Relaxed structures: Im-3m Fe(110) on Fm-3m Pt(111)

6 cells of Fe(110) on 5 of Pt(111), with [1-1-1] along [1-21]; the film is strained by −0.5% and −2.5% in the plane and +1.7% along its normal. The learned potential PET-MAD placed the film on the substrate, for up to three pairs of terminations. DFT then relaxed up to 6 Å on each side of the interface, with the rest of the substrate held and the rest of the film rigid, and the same atoms of each slab alone.

The interface (Fe36Pt30), relaxed in r2SCAN+rVV10:
66
Lattice="0 4.8199 0 -6.9569 -2.4099 0 0 0 38.4" pbc="T T F"
Pt -5.564 -1.602 7.245
Pt -6.955 0.808 7.245
Pt -4.172 0.808 7.245
Pt -1.389 0.808 7.245
Pt -2.781 3.218 7.245
Pt -6.956 -0.803 9.537
Pt -4.173 -0.803 9.537
Pt -5.565 1.607 9.537
Pt -2.782 1.607 9.537
Pt -1.391 4.017 9.537
Pt -5.566 0 11.788
Pt -2.783 0 11.788
Pt 0 0 11.788
Pt -4.174 2.41 11.788
Pt -1.391 2.41 11.788
Pt -5.561 -1.601 14.04
Pt -6.955 0.803 14.037
Pt -4.171 0.809 14.026
Pt -1.384 0.806 14.041
Pt -2.78 3.22 14.031
Pt -4.176 -0.797 16.304
Pt -5.574 1.604 16.299
Pt -2.805 1.6 16.294
Pt -0.013 1.59 16.323
Pt -1.403 3.995 16.309
Pt -5.574 -0.004 18.61
Pt -2.766 0.015 18.649
Pt -1.452 2.346 18.633
Pt -4.21 2.444 18.642
Pt -0.023 4.752 18.64
Fe -3.357 -0.942 20.847
Fe -1.015 0.816 20.816
Fe -3.311 1.486 20.824
Fe -5.635 2.346 20.823
Fe -0.969 3.248 20.857
Fe -5.652 -0.069 20.982
Fe -6.816 -0.862 22.946
Fe -2.164 -0.058 22.896
Fe -4.468 0.743 22.944
Fe -6.796 1.56 22.919
Fe -2.161 2.355 22.9
Fe -4.484 3.142 22.916
Fe -3.32 -0.863 24.95
Fe -5.64 -0.059 24.964
Fe -1.007 0.745 24.956
Fe -3.316 1.548 24.956
Fe -5.639 2.351 24.958
Fe -1.003 3.156 24.951
Fe -6.799 -0.862 27.004
Fe -2.161 -0.059 27.004
Fe -4.48 0.744 27.004
Fe -6.799 1.548 27.004
Fe -2.161 2.351 27.004
Fe -4.48 3.154 27.004
Fe -3.32 -0.862 29.057
Fe -5.639 -0.059 29.057
Fe -1.002 0.744 29.057
Fe -3.32 1.548 29.057
Fe -5.639 2.351 29.057
Fe -1.002 3.154 29.057
Fe -6.799 -0.862 31.109
Fe -2.161 -0.059 31.109
Fe -4.48 0.744 31.109
Fe -6.799 1.548 31.109
Fe -2.161 2.351 31.109
Fe -4.48 3.154 31.109

The strained slab of Im-3m Fe(110) alone (Fe36), relaxed in r2SCAN+rVV10:
36
Lattice="0 4.8199 0 -6.9569 -2.4099 0 0 0 24" pbc="T T F"
Fe -3.313 -0.861 6.886
Fe -5.632 -0.058 6.886
Fe -0.994 0.746 6.886
Fe -3.313 1.549 6.886
Fe -5.632 2.352 6.886
Fe -0.994 3.155 6.886
Fe -6.791 -0.861 8.919
Fe -2.153 -0.058 8.919
Fe -4.472 0.746 8.919
Fe -6.791 1.549 8.919
Fe -2.153 2.352 8.919
Fe -4.472 3.155 8.919
Fe -3.313 -0.861 10.97
Fe -5.632 -0.058 10.97
Fe -0.994 0.746 10.97
Fe -3.313 1.549 10.97
Fe -5.632 2.352 10.97
Fe -0.994 3.155 10.97
Fe -6.791 -0.861 13.026
Fe -2.153 -0.058 13.026
Fe -4.472 0.746 13.026
Fe -6.791 1.549 13.026
Fe -2.153 2.352 13.026
Fe -4.472 3.155 13.026
Fe -3.313 -0.861 15.079
Fe -5.632 -0.058 15.079
Fe -0.994 0.746 15.079
Fe -3.313 1.549 15.079
Fe -5.632 2.352 15.079
Fe -0.994 3.155 15.079
Fe -6.791 -0.861 17.131
Fe -2.153 -0.058 17.131
Fe -4.472 0.746 17.131
Fe -6.791 1.549 17.131
Fe -2.153 2.352 17.131
Fe -4.472 3.155 17.131
